Relaxed structures from a DFT study of Pd on Si's site paired with one Si vacancy in Pd2Si (P-62m)

They can include metastable forms and reference structures, such as a clean host or a free molecule. Learned potentials proposed many of the starting structures, and made any amorphous part.

A periodic cell (Pd91Si43), relaxed in r2SCAN:
134
Lattice="0 -11.2088 0 9.7071 5.6044 0 0 0 17.506" pbc="T T T"
Pd 1.502 -5.705 0.084
Si 0.007 -3.711 0.118
Pd 0.863 -1.448 0.08
Si 9.687 -1.854 0.844
Si 3.373 -5.675 1.743
Si 9.681 -5.491 1.738
Pd 8.046 -3.559 1.68
Pd 2.156 -3.368 1.688
Pd 5.059 -2.149 1.676
Si 6.391 0.031 1.735
Pd 2.559 0.229 1.652
Pd 8.928 0.265 1.697
Pd 8.296 3.459 1.716
Pd 2.332 -7.956 1.762
Pd 5.807 -5.862 1.801
Pd 5.085 2.307 1.863
Pd 0.007 -7.5 3.199
Si 3.239 -1.912 3.416
Pd 0.921 -1.378 3.35
Pd 1.841 -5.677 3.474
Pd 8.049 -5.596 3.519
Pd 4.231 -4.193 3.475
Pd 7.138 -1.464 3.479
Pd 4.659 0.016 3.507
Pd 7.184 1.428 3.521
Si 6.434 3.694 3.454
Si 3.244 -9.259 3.57
Si 6.521 -3.75 3.629
Pd 0.919 -9.848 3.657
Pd 0.064 -3.767 3.756
Pd 2.209 -7.867 5.239
Pd 5.768 -5.875 5.162
Si 3.345 -5.655 5.236
Pd 5.104 2.301 5.173
Pd 8.307 -3.43 5.318
Pd 2.304 -3.25 5.298
Pd 5.071 -2.174 5.293
Pd 8.944 -0.306 5.289
Si 0.005 -0.125 5.277
Si 6.404 -0.012 5.262
Pd 8.133 3.528 5.293
Pd 2.559 -0.218 5.368
Si 0.009 -3.78 6.112
Pd 0.852 -9.739 6.926
Pd 1.513 -5.536 6.924
Si 9.698 -1.875 6.948
Pd 4.209 -4.205 7.033
Pd 0.75 -1.641 7.049
Pd 4.779 0.076 7.049
Pd 7.4 1.462 6.979
Si 3.223 -9.325 7.054
Pd 4.105 -7.088 7.088
Pd 7.99 -5.586 7.059
Si 6.508 -3.737 7.149
Si 3.256 -1.88 7.1
Pd 7.236 -1.497 7.058
Si 6.464 3.716 7.104
Pd 1.871 -7.762 8.706
Si 9.702 -5.599 8.742
Pd 2.518 -0.026 8.694
Pd 5.81 -5.662 8.841
Si 3.215 -5.599 8.761
Pd 2.106 -3.358 8.773
Pd 8.504 -3.367 8.755
Pd 5.128 -2.189 8.778
Pd 9.043 -0.164 8.765
Si 6.507 0.031 8.774
Pd 5.299 2.245 8.813
Pd 8.279 3.452 8.841
Si 0.015 -3.728 10.293
Pd 0.883 -9.728 10.494
Si 3.233 -9.339 10.516
Pd 4.055 -7.099 10.524
Pd 1.521 -5.572 10.488
Pd 4.115 -4.141 10.54
Si 6.48 -3.749 10.545
Si 3.236 -1.881 10.527
Si 9.699 -1.864 10.522
Pd 0.861 -1.48 10.452
Pd 7.287 -1.515 10.505
Pd 4.743 0.002 10.487
Pd 7.382 1.433 10.55
Pd 8.025 -5.56 10.561
Si 6.486 3.731 10.605
Pd 1.935 -3.391 12.241
Pd 2.55 -0.007 12.245
Pd 5.188 2.183 12.224
Pd 8.525 3.364 12.222
Pd 1.874 -7.775 12.257
Si 3.196 -5.584 12.253
Pd 5.781 -5.588 12.262
Pd 8.484 -3.348 12.288
Pd 5.188 -2.2 12.277
Pd 9.046 -0.119 12.272
Si 0.049 -0.003 12.253
Si 6.467 -0.04 12.253
Pd 4.088 -7.07 13.937
Pd 7.323 1.494 13.926
Si 6.478 3.731 13.914
Pd 0.86 -9.731 14.016
Si 3.226 -9.324 13.964
Pd 8.025 -5.658 13.958
Pd 1.527 -5.59 14.018
Pd 4.068 -4.101 14.021
Si 0.002 -3.738 13.95
Si 6.483 -3.743 13.974
Si 3.245 -1.864 14.005
Pd 0.899 -1.488 14.02
Pd 7.324 -1.457 14.044
Pd 4.742 0.008 14.011
Si 9.704 -1.85 14.166
Pd 2.039 -7.84 15.695
Pd 5.798 -5.62 15.658
Pd 8.343 -3.451 15.664
Si 6.506 0.05 15.74
Pd 9.042 0.213 15.75
Pd 5.213 2.239 15.66
Si 3.198 -5.606 15.751
Pd 5.194 -2.174 15.765
Si 0.015 -0.017 15.75
Pd 2.517 0.026 15.796
Pd 8.534 3.323 15.752
Pd 1.887 -3.443 15.858
Si 6.491 -3.71 17.315
Si 3.214 -9.309 17.382
Si 6.481 -7.45 17.386
Pd 4.139 -7.071 17.41
Pd 8.003 -5.629 17.408
Pd 0.752 -9.585 17.482
Pd 4.17 -4.171 17.461
Si 3.248 -1.865 17.46
Pd 7.391 -1.451 17.486
Pd 4.764 0.06 17.451
Pd 7.231 1.535 17.495

A periodic cell (Pd91Si43), relaxed in r2SCAN:
134
Lattice="0 -11.2088 0 9.7071 5.6044 0 0 0 17.506" pbc="T T T"
Pd 4.109 -4.145 0.021
Si 3.227 -1.841 0
Pd 0.817 -1.5 0
Pd 1.549 -5.668 0.087
Si 0.017 -3.785 0.292
Pd 5.107 -2.063 1.649
Pd 8.924 -0.192 1.607
Pd 5.815 -5.717 1.727
Pd 8.475 -3.372 1.712
Pd 2.033 -3.338 1.697
Si 0.039 -0.001 1.738
Pd 2.556 0.006 1.718
Si 6.465 0.064 1.747
Pd 8.331 3.443 1.694
Pd 2.226 -7.987 1.788
Si 3.291 -5.67 1.824
Pd 5.301 2.298 1.803
Pd 1.358 -5.658 3.2
Pd 4.199 -4.011 3.313
Pd 8.037 -5.59 3.433
Si 6.503 -3.76 3.424
Si 9.669 -1.912 3.411
Si 3.211 -1.848 3.442
Pd 7.239 -1.525 3.448
Pd 0.878 -9.734 3.532
Pd 0.842 -1.5 3.484
Pd 4.75 0.069 3.493
Pd 7.529 1.401 3.527
Si 6.521 3.676 3.451
Si 3.27 -9.253 3.666
Pd 4.163 -6.995 3.673
Pd 0.593 -3.696 5
Pd 2.865 -5.033 5.233
Pd 5.047 -2.143 5.246
Pd 2.561 -0.1 5.243
Si 6.528 -0.034 5.224
Pd 5.346 2.227 5.234
Si 9.678 5.539 5.232
Pd 1.897 -7.754 5.253
Pd 5.869 -5.324 5.254
Pd 8.363 -3.44 5.261
Pd 9.054 -0.477 5.27
Pd 8.085 3.563 5.26
Si 3.268 -9.247 6.779
Pd 4.146 -6.99 6.822
Pd 0.866 -1.559 6.943
Pd 0.888 -9.777 6.959
Si 3.26 -1.83 7.04
Pd 4.762 0.094 6.982
Pd 7.399 1.423 6.991
Pd 8.043 -5.59 7.081
Si 6.496 -3.762 7.053
Si 9.636 -1.985 7.077
Pd 7.212 -1.525 7.067
Si 6.475 3.725 7.051
Pd 4.189 -4.018 7.177
Si 0.033 -3.813 7.25
Pd 1.396 -5.757 7.256
Pd 2.256 -8.038 8.706
Si 3.305 -5.684 8.695
Pd 5.249 2.302 8.727
Pd 5.808 -5.713 8.777
Pd 1.96 -3.404 8.769
Pd 8.479 -3.385 8.779
Pd 5.052 -2.046 8.848
Pd 2.565 -0.053 8.766
Pd 8.91 -0.089 8.848
Si 0.065 -0.023 8.752
Si 6.412 0.049 8.781
Pd 8.439 3.386 8.756
Pd 1.536 -5.69 10.409
Pd 0.869 -9.732 10.513
Pd 8.016 -5.592 10.505
Pd 4.082 -4.131 10.473
Si 0.012 -3.787 10.501
Si 6.447 -3.755 10.51
Si 9.666 -1.897 10.531
Pd 0.841 -1.502 10.517
Pd 7.257 -1.52 10.543
Pd 7.327 1.495 10.532
Si 3.233 -9.305 10.61
Si 6.492 -7.46 10.579
Pd 4.114 -7.067 10.572
Si 3.231 -1.838 10.551
Pd 4.75 0.101 10.562
Si 3.201 -5.583 12.241
Pd 1.894 -3.455 12.209
Pd 9.037 -0.059 12.22
Pd 1.949 -7.804 12.264
Pd 5.786 -5.522 12.263
Pd 8.459 -3.385 12.271
Pd 5.123 -2.184 12.26
Si 0.003 -0.004 12.263
Pd 2.535 -0.032 12.265
Si 6.478 0 12.268
Pd 5.261 2.257 12.311
Pd 8.418 3.409 12.268
Pd 0.883 -9.737 14.009
Si 3.245 -9.305 14.01
Pd 4.095 -7.048 13.997
Pd 1.517 -5.614 14.007
Pd 8 -5.585 13.994
Pd 4.038 -4.109 14.001
Si 6.438 -3.736 14.015
Si 3.221 -1.86 14.009
Si 9.69 -1.878 14.015
Pd 0.855 -1.508 13.999
Pd 7.293 -1.494 14.005
Pd 4.75 0.035 13.996
Pd 7.383 1.452 13.998
Si 6.494 3.745 14.003
Si 0.022 -3.748 14.062
Pd 1.968 -7.799 15.745
Pd 5.784 -5.547 15.726
Pd 8.461 -3.385 15.712
Pd 5.082 -2.163 15.741
Si 0.006 -0.017 15.739
Si 6.467 0.015 15.734
Pd 5.267 2.256 15.698
Pd 8.394 3.422 15.727
Si 3.209 -5.582 15.77
Pd 1.904 -3.439 15.812
Pd 2.542 -0.063 15.755
Pd 9.042 -0.053 15.775
Si 3.233 -9.307 17.423
Si 9.669 -1.886 17.441
Pd 7.242 -1.522 17.419
Si 6.507 3.745 17.44
Pd 0.865 -9.718 17.476
Pd 4.126 -7.078 17.452
Pd 8.009 -5.557 17.471
Si 6.446 -3.746 17.487
Pd 4.759 0.106 17.474
Pd 7.352 1.481 17.474

A periodic cell (Pd91Si43), relaxed in r2SCAN:
134
Lattice="0 -11.2088 0 9.7071 5.6044 0 0 0 17.506" pbc="T T T"
Pd 4.099 -4.14 0.032
Si 3.23 -1.851 0.01
Pd 1.55 -5.687 0.071
Pd 0.849 -1.454 0.057
Si 9.703 1.839 0.194
Pd 5.216 -2.103 1.624
Pd 8.957 -0.149 1.629
Pd 5.803 -5.719 1.74
Si 9.691 -5.54 1.734
Pd 1.954 -3.408 1.674
Pd 8.448 -3.365 1.712
Pd 2.54 0.185 1.746
Pd 8.296 3.45 1.675
Pd 2.204 -7.989 1.804
Si 3.284 -5.693 1.828
Si 6.494 0.069 1.756
Pd 5.302 2.283 1.808
Si 3.171 -1.792 3.131
Pd 1.404 -5.66 3.268
Pd 4.157 -3.963 3.274
Si 6.485 -3.745 3.416
Si 9.682 -1.884 3.436
Pd 0.805 -1.466 3.391
Pd 8.003 -5.59 3.455
Pd 7.277 -1.5 3.454
Pd 4.749 -0.003 3.498
Pd 7.501 1.417 3.545
Si 6.511 3.669 3.465
Pd 0.826 -9.713 3.567
Si 3.254 -9.286 3.684
Pd 4.167 -7.024 3.672
Pd 0.7 -3.616 5.008
Pd 2.533 -0.147 5.19
Si 6.513 -0.046 5.249
Pd 5.278 2.159 5.248
Si 9.65 5.506 5.247
Pd 1.914 -7.769 5.27
Pd 5.841 -5.303 5.29
Pd 2.981 -5.035 5.287
Pd 8.338 -3.43 5.273
Pd 5.267 -2.33 5.267
Pd 9.059 -0.398 5.263
Pd 8.066 3.56 5.291
Si 2.844 -2.633 5.685
Si 3.271 1.823 6.842
Pd 0.878 -9.804 6.915
Pd 4.117 -7.073 6.865
Si 9.681 -1.981 7.036
Pd 0.933 -1.569 6.975
Pd 4.733 -0.101 6.963
Pd 7.355 1.444 7.016
Si 6.452 -7.48 7.101
Pd 8.019 -5.561 7.105
Si 6.452 -3.719 7.11
Pd 7.286 -1.492 7.073
Pd 1.384 -5.714 7.214
Si 9.683 1.818 7.241
Pd 4.101 -3.876 7.334
Pd 2.128 -7.994 8.714
Si 3.257 -5.701 8.687
Pd 5.773 -5.704 8.748
Si 0.085 0.016 8.747
Pd 5.091 2.162 8.69
Pd 8.534 -3.337 8.794
Si 6.409 0.014 8.774
Pd 2.575 0.157 8.8
Pd 8.463 3.41 8.751
Pd 1.8 -3.478 8.879
Pd 5.34 -2.183 8.943
Pd 8.934 -0.026 8.872
Si 3.243 -1.857 10.297
Pd 4.071 -4.146 10.445
Pd 4.106 -7.094 10.538
Pd 1.536 -5.718 10.484
Pd 8.003 -5.578 10.485
Pd 0.87 -1.454 10.502
Pd 7.278 1.533 10.497
Si 9.696 1.843 10.544
Pd 0.837 -9.719 10.581
Si 3.225 -9.342 10.578
Si 6.474 -7.436 10.557
Si 6.469 -3.724 10.557
Si 9.693 -1.891 10.603
Pd 7.353 -1.467 10.634
Pd 4.753 0.029 10.557
Si 3.232 -5.579 12.241
Pd 1.94 -3.416 12.201
Pd 8.444 3.398 12.24
Pd 1.994 -7.828 12.299
Pd 5.781 -5.528 12.253
Pd 8.408 -3.432 12.322
Pd 5.144 -2.213 12.252
Pd 2.547 -0.02 12.277
Si 6.465 0.038 12.277
Pd 9.033 0.081 12.259
Pd 5.2 2.23 12.298
Si 9.699 5.58 12.275
Pd 0.868 -9.743 14.015
Si 3.238 -9.32 14.001
Si 6.473 -7.467 14.02
Pd 4.104 -7.043 14.008
Pd 1.529 -5.604 13.998
Pd 7.988 -5.635 14.021
Pd 4.043 -4.105 14.019
Si 0.019 -3.742 14.028
Si 6.443 -3.729 14.023
Si 3.226 -1.861 13.965
Si 9.701 -1.87 13.998
Pd 0.862 -1.508 14.001
Pd 7.31 -1.466 13.999
Pd 4.753 0.018 14
Pd 7.346 1.497 14.018
Pd 1.971 -7.799 15.727
Pd 5.772 -5.547 15.741
Pd 8.432 -3.395 15.69
Si 0.016 -0.031 15.747
Si 6.452 0.018 15.735
Pd 5.218 2.235 15.717
Si 3.205 -5.576 15.775
Pd 1.872 -3.436 15.838
Pd 5.099 -2.167 15.752
Pd 2.545 -0.052 15.757
Pd 9.048 0.008 15.762
Pd 8.48 3.378 15.781
Si 3.225 -9.303 17.409
Si 9.666 -1.866 17.421
Pd 7.281 -1.493 17.403
Si 6.495 3.746 17.432
Pd 0.84 -9.691 17.453
Pd 4.117 -7.08 17.463
Pd 7.995 -5.553 17.458
Si 6.45 -3.728 17.453
Pd 4.747 0.082 17.499
Pd 7.325 1.476 17.471

A periodic cell (Pd91Si43), relaxed in r2SCAN:
134
Lattice="0 -11.2088 0 9.7071 5.6044 0 0 0 17.506" pbc="T T T"
Pd 7.417 1.479 0.028
Pd 1.492 -5.541 0.105
Pd 0.783 -1.556 0.053
Si 0.001 -3.733 0.835
Pd 2.184 -8.008 1.638
Pd 5.08 2.115 1.632
Si 0.026 -11.137 1.742
Si 3.372 -5.657 1.724
Pd 5.845 -5.601 1.72
Pd 2.245 -3.262 1.733
Pd 8.492 -3.335 1.709
Pd 5.109 -2.233 1.728
Pd 8.9 -0.256 1.693
Si 6.389 -0.032 1.709
Pd 2.572 0.125 1.666
Pd 8.188 3.58 1.751
Pd 1.521 -5.776 3.15
Si 9.653 -1.878 3.41
Pd 0.904 -9.622 3.527
Si 6.484 -7.449 3.512
Pd 4.173 -7.164 3.451
Pd 8.044 -5.476 3.515
Pd 0.02 -3.71 3.471
Si 3.266 -1.906 3.486
Pd 7.214 -1.521 3.49
Pd 0.947 -1.261 3.531
Pd 4.726 -0.046 3.498
Pd 7.151 1.448 3.493
Si 3.282 1.859 3.486
Pd 4.128 -4.252 3.551
Si 6.42 -3.759 3.587
Pd 9.082 -0.369 5.236
Si 0.044 -11.095 5.289
Pd 5.808 -5.739 5.277
Pd 8.501 -3.294 5.284
Pd 2.269 -3.207 5.265
Pd 5.153 -2.22 5.272
Si 6.448 -0.016 5.272
Pd 2.604 0.253 5.333
Pd 5.051 2.13 5.324
Pd 8.187 3.594 5.253
Pd 2.804 -5.972 5.371
Si 0.02 -3.713 5.873
Pd 0.793 -1.541 6.94
Pd 8.02 -5.52 7.029
Pd 4.137 -4.185 6.977
Si 6.452 -3.732 7.017
Si 3.25 -1.878 7.037
Pd 7.267 -1.491 7.043
Pd 7.499 1.447 6.95
Pd 0.868 -9.637 7.051
Si 9.688 -1.789 7.144
Pd 4.784 -0.039 7.077
Si 6.54 3.708 7.058
Pd 4.221 -7.154 7.172
Si 3.271 1.873 7.18
Pd 1.163 -5.264 7.272
Pd 1.916 -7.699 8.69
Si 3.226 -5.534 8.68
Pd 2.513 -0.074 8.716
Si 9.696 5.589 8.742
Pd 5.832 -5.47 8.816
Pd 8.414 -3.364 8.815
Pd 2.196 -3.198 8.82
Pd 5.185 -2.266 8.806
Si 6.489 -0.032 8.804
Pd 5.331 2.163 8.766
Pd 8.303 3.472 8.804
Pd 8.907 -0.186 8.958
Pd 4.093 -7.097 10.416
Si 9.695 1.869 10.381
Pd 0.898 -9.714 10.454
Si 3.25 -9.331 10.453
Si 6.487 -7.454 10.519
Pd 1.541 -5.567 10.451
Pd 0.818 -1.477 10.507
Pd 4.725 0.003 10.49
Pd 8.025 -5.564 10.568
Pd 4.101 -4.161 10.602
Si 6.456 -3.763 10.629
Si 3.22 -1.878 10.62
Si 9.692 -1.866 10.579
Pd 7.237 -1.533 10.635
Pd 7.323 1.489 10.562
Pd 1.974 -7.816 12.227
Si 3.212 -5.673 12.24
Pd 1.88 -3.422 12.239
Pd 9.047 0.028 12.225
Pd 5.771 -5.723 12.26
Pd 8.548 -3.366 12.275
Pd 5.085 -2.15 12.306
Si 0.053 0.02 12.26
Pd 2.547 -0.01 12.265
Si 6.414 0.038 12.27
Pd 5.168 2.224 12.261
Pd 8.436 3.389 12.268
Pd 8.012 -5.574 13.946
Pd 4.074 -4.165 13.942
Si 6.457 -3.74 13.931
Pd 7.31 -1.48 13.936
Pd 0.9 -9.723 14.047
Si 3.241 -9.333 14.047
Pd 1.519 -5.604 13.988
Si 3.214 -1.893 14.01
Si 9.704 -1.864 13.995
Pd 0.835 -1.495 13.995
Pd 7.349 1.462 13.986
Si 6.487 3.734 13.985
Pd 4.069 -7.108 14.055
Si -0.001 -3.742 14.086
Pd 4.738 0.029 14.058
Pd 5.814 -5.574 15.68
Pd 2.012 -3.363 15.728
Pd 8.415 -3.385 15.683
Pd 5.206 -2.254 15.661
Pd 9.038 -0.122 15.734
Si 6.536 -0.001 15.735
Pd 8.323 3.448 15.704
Si 9.685 5.554 15.734
Pd 1.9 -7.732 15.801
Si 3.178 -5.569 15.751
Pd 2.503 -0.109 15.774
Pd 5.308 2.22 15.767
Si 3.255 1.853 17.328
Pd 0.834 -9.732 17.416
Pd 4.146 -7.065 17.408
Pd 4.131 -4.16 17.44
Si 6.47 -3.754 17.411
Si 3.218 -1.891 17.423
Pd 4.759 -0.053 17.399
Si 6.505 3.745 17.444
Pd 8.02 -5.547 17.459
Si 9.686 -1.87 17.46
Pd 7.247 -1.528 17.45

A periodic cell (Pd91Si43), relaxed in r2SCAN:
134
Lattice="0 -11.2088 0 9.7071 5.6044 0 0 0 17.506" pbc="T T T"
Pd 7.428 -1.448 0.001
Pd 1.518 -5.68 0.066
Si 0.018 -3.7 0.092
Pd 0.884 -1.443 0.107
Si 0.024 -7.423 0.834
Pd 2.3 -7.959 1.736
Pd 8.174 -3.513 1.716
Pd 2.121 -3.402 1.745
Pd 5.13 -2.188 1.651
Si 6.423 0.037 1.717
Pd 2.553 0.287 1.693
Pd 8.938 0.298 1.694
Pd 5.099 2.207 1.737
Pd 8.31 3.462 1.728
Si 0.039 -11.043 1.752
Pd 5.828 -5.717 1.787
Si 3.292 -5.652 1.861
Pd 0.081 -7.372 3.243
Si 3.252 -1.957 3.417
Pd 0.954 -1.313 3.374
Pd 8.119 -5.569 3.515
Pd 4.234 -4.156 3.53
Pd 7.172 -1.455 3.456
Pd 4.709 -0.078 3.484
Pd 7.166 1.456 3.534
Si 6.513 3.75 3.466
Si 6.525 -3.737 3.577
Si 3.356 1.837 3.55
Pd 4.15 -7.12 3.724
Pd 0.069 -3.729 3.754
Pd 1.049 -9.701 3.866
Pd 1.918 -5.565 3.874
Si 1.897 -7.571 5.099
Pd 5.897 -5.589 5.294
Pd 8.239 -3.412 5.314
Pd 2.288 -3.153 5.326
Pd 5.128 -2.212 5.333
Pd 8.898 -0.287 5.321
Si 0.036 -0.132 5.311
Si 6.419 -0.072 5.296
Pd 8.147 3.556 5.295
Pd 2.629 -0.225 5.423
Pd 5.109 2.042 5.355
Si 0.034 -3.782 6.122
Pd 3.887 -7.112 6.718
Pd 0.936 -9.552 6.755
Pd 1.513 -5.621 6.816
Si 6.377 -7.466 6.951
Pd 4.136 -4.232 7.017
Pd 7.423 1.488 6.974
Pd 8.042 -5.561 7.08
Si 6.442 -3.781 7.064
Si 9.622 -1.811 7.084
Pd 0.746 -1.63 7.091
Pd 7.239 -1.521 7.115
Si 3.305 1.819 7.102
Si 3.249 -1.933 7.184
Pd 4.794 -0.049 7.172
Pd 1.929 -7.803 8.716
Pd 5.751 -5.825 8.7
Si 3.214 -5.686 8.657
Si 9.705 -5.56 8.739
Pd 2.453 0.063 8.668
Pd 5.293 2.324 8.693
Pd 2.039 -3.446 8.753
Pd 8.552 -3.358 8.755
Pd 5.198 -2.279 8.825
Pd 9.048 -0.051 8.773
Si 6.551 0.072 8.781
Pd 8.223 3.462 8.837
Si 0.002 -3.729 10.346
Pd 0.863 -1.484 10.418
Pd 4.723 0.013 10.412
Pd 0.872 -9.718 10.536
Si 3.217 -9.341 10.54
Pd 4.045 -7.113 10.53
Pd 1.536 -5.608 10.489
Pd 7.987 -5.544 10.521
Pd 4.114 -4.203 10.486
Si 3.233 -1.919 10.455
Pd 7.32 -1.487 10.514
Si 0.002 -7.46 10.564
Si 6.459 -7.455 10.6
Si 6.466 -3.729 10.553
Pd 7.329 1.47 10.554
Pd 1.948 -3.386 12.213
Pd 5.153 -2.188 12.222
Si 0.034 -0.02 12.238
Pd 2.56 -0.036 12.238
Si 6.424 -0.018 12.242
Pd 5.133 2.155 12.242
Pd 8.516 3.375 12.203
Pd 1.888 -7.776 12.298
Si 3.203 -5.584 12.255
Pd 5.781 -5.593 12.262
Pd 8.456 -3.372 12.286
Pd 9.041 -0.022 12.262
Pd 7.301 1.511 13.943
Pd 0.846 -9.738 14.015
Si 3.223 -9.336 13.985
Si 6.474 -7.467 13.961
Pd 4.105 -7.063 13.955
Pd 8.024 -5.66 13.961
Pd 1.527 -5.573 14.018
Pd 4.075 -4.094 14.008
Si 6.484 -3.736 13.954
Si 3.235 -1.873 14.021
Pd 0.886 -1.489 14.008
Pd 7.33 -1.446 13.995
Pd 4.742 -0.022 14.037
Si 9.697 1.876 13.958
Si -0.001 -7.454 14.168
Pd 2.05 -7.828 15.678
Si 3.216 -5.596 15.749
Pd 5.808 -5.584 15.682
Pd 8.296 -3.448 15.666
Si 6.518 0.015 15.744
Pd 9.041 0.199 15.737
Pd 5.18 2.218 15.687
Pd 1.92 -3.415 15.845
Pd 5.27 -2.234 15.779
Si 0.007 -0.011 15.759
Pd 2.508 0.022 15.789
Pd 8.53 3.354 15.762
Pd 0.77 -9.565 17.449
Si 3.232 -9.311 17.366
Si 6.486 -7.43 17.422
Pd 4.143 -7.045 17.437
Pd 8.019 -5.61 17.448
Si 6.485 -3.72 17.427
Pd 4.754 0.007 17.439
Pd 4.137 -4.186 17.495
Si 3.252 -1.895 17.473
Pd 7.247 1.543 17.465

A periodic cell (Pd91Si43), relaxed in r2SCAN:
134
Lattice="0 -11.2088 0 9.7071 5.6044 0 0 0 17.506" pbc="T T T"
Si 0.024 -3.688 0.041
Pd 7.387 -1.455 0.005
Pd 1.545 -5.66 0.069
Pd 0.901 -1.443 0.076
Si 0.021 -7.421 0.619
Pd 8.905 0.321 1.601
Pd 2.313 -7.962 1.745
Pd 8.226 -3.504 1.701
Pd 5.124 -2.183 1.662
Si 6.416 0.052 1.714
Pd 2.554 0.242 1.717
Pd 5.099 2.168 1.72
Pd 8.377 3.42 1.715
Si 0.05 -11.082 1.751
Pd 5.841 -5.614 1.755
Pd 2.127 -3.395 1.75
Si 3.257 -5.652 1.906
Pd 0.084 -7.263 3.082
Si 3.242 -1.936 3.415
Pd 7.185 -1.45 3.445
Pd 0.923 -1.364 3.401
Si 6.577 3.735 3.402
Pd 8.11 -5.576 3.491
Pd 4.216 -4.139 3.526
Si 6.525 -3.73 3.538
Pd 4.709 -0.07 3.496
Pd 7.201 1.443 3.545
Pd 4.276 -7.132 3.632
Si 3.337 1.87 3.569
Pd 0.153 -3.889 3.728
Pd 0.996 -9.692 3.806
Pd 2.066 -5.714 4.149
Si 1.177 -7.615 5.16
Pd 8.211 3.53 5.247
Pd 5.899 -5.556 5.266
Pd 8.221 -3.404 5.286
Pd 2.301 -3.149 5.326
Pd 5.144 -2.208 5.341
Si 0.04 -0.117 5.303
Si 6.434 -0.095 5.296
Pd 5.075 2.038 5.339
Pd 8.951 -0.382 5.382
Pd 2.602 -0.169 5.413
Si 0.05 -3.809 6.094
Pd 3.965 -7.064 6.723
Pd 0.907 -9.521 6.785
Si 6.386 -7.463 6.886
Pd 7.417 1.487 6.912
Pd 1.495 -5.604 6.953
Pd 8.046 -5.591 7.04
Pd 4.142 -4.22 7.018
Si 6.45 -3.787 7.049
Pd 0.753 -1.642 7.082
Si 3.304 1.856 7.051
Si 3.244 -1.913 7.175
Pd 7.248 -1.523 7.169
Pd 4.786 -0.039 7.158
Si 9.625 -1.787 7.402
Pd 2.042 -7.847 8.725
Pd 5.79 -5.792 8.718
Si 3.275 -5.682 8.669
Si 9.688 -5.604 8.739
Pd 2.446 0.083 8.654
Pd 5.31 2.35 8.666
Pd 8.44 -3.451 8.784
Pd 2.077 -3.407 8.792
Pd 5.149 -2.257 8.834
Si 6.521 0.126 8.775
Pd 9.004 0.106 8.796
Pd 8.228 3.442 8.823
Si 0.011 -3.712 10.4
Pd 0.869 -1.471 10.437
Pd 4.719 0.031 10.417
Pd 0.853 -9.706 10.517
Pd 4.075 -7.109 10.544
Pd 1.537 -5.63 10.456
Pd 4.127 -4.207 10.508
Si 3.24 -1.909 10.484
Pd 7.319 -1.473 10.483
Si 3.212 -9.336 10.559
Si 6.466 -7.455 10.609
Pd 7.996 -5.581 10.555
Si 6.474 -3.738 10.555
Si 9.696 -1.853 10.566
Pd 7.307 1.493 10.58
Pd 1.928 -3.409 12.2
Pd 5.167 -2.188 12.213
Si 0.04 -0.009 12.246
Pd 2.56 -0.001 12.241
Si 6.43 -0.018 12.242
Pd 9.041 -0.008 12.246
Pd 8.526 3.368 12.236
Pd 1.903 -7.781 12.281
Si 3.195 -5.594 12.251
Pd 5.786 -5.599 12.283
Pd 8.438 -3.373 12.268
Pd 5.131 2.156 12.271
Pd 0.843 -9.72 14.009
Si 3.222 -9.336 13.999
Si 6.475 -7.467 13.984
Pd 4.095 -7.061 13.966
Pd 1.522 -5.581 14.019
Pd 8.027 -5.643 13.969
Pd 4.07 -4.099 13.993
Si 6.484 -3.735 13.967
Si 3.244 -1.877 14.021
Pd 0.903 -1.484 14.001
Pd 7.336 -1.453 13.986
Pd 4.749 -0.036 14.03
Pd 7.309 1.502 13.966
Si 9.702 1.872 13.985
Si -0.001 -7.452 14.146
Pd 2.034 -7.817 15.709
Pd 5.808 -5.573 15.689
Pd 8.317 -3.434 15.691
Si 0.017 0.001 15.749
Si 6.508 -0.003 15.739
Pd 5.144 2.206 15.677
Pd 8.538 3.367 15.741
Si 3.226 -5.6 15.751
Pd 1.932 -3.416 15.82
Pd 5.27 -2.252 15.768
Pd 2.519 0.038 15.765
Pd 9.04 0.139 15.759
Si 3.246 -9.317 17.386
Si 6.486 -7.416 17.437
Pd 4.749 -0.009 17.432
Pd 7.226 1.567 17.417
Pd 0.798 -9.602 17.458
Pd 4.157 -7.039 17.458
Pd 8.034 -5.621 17.45
Pd 4.122 -4.182 17.495
Si 6.482 -3.737 17.455
Si 3.255 -1.903 17.473
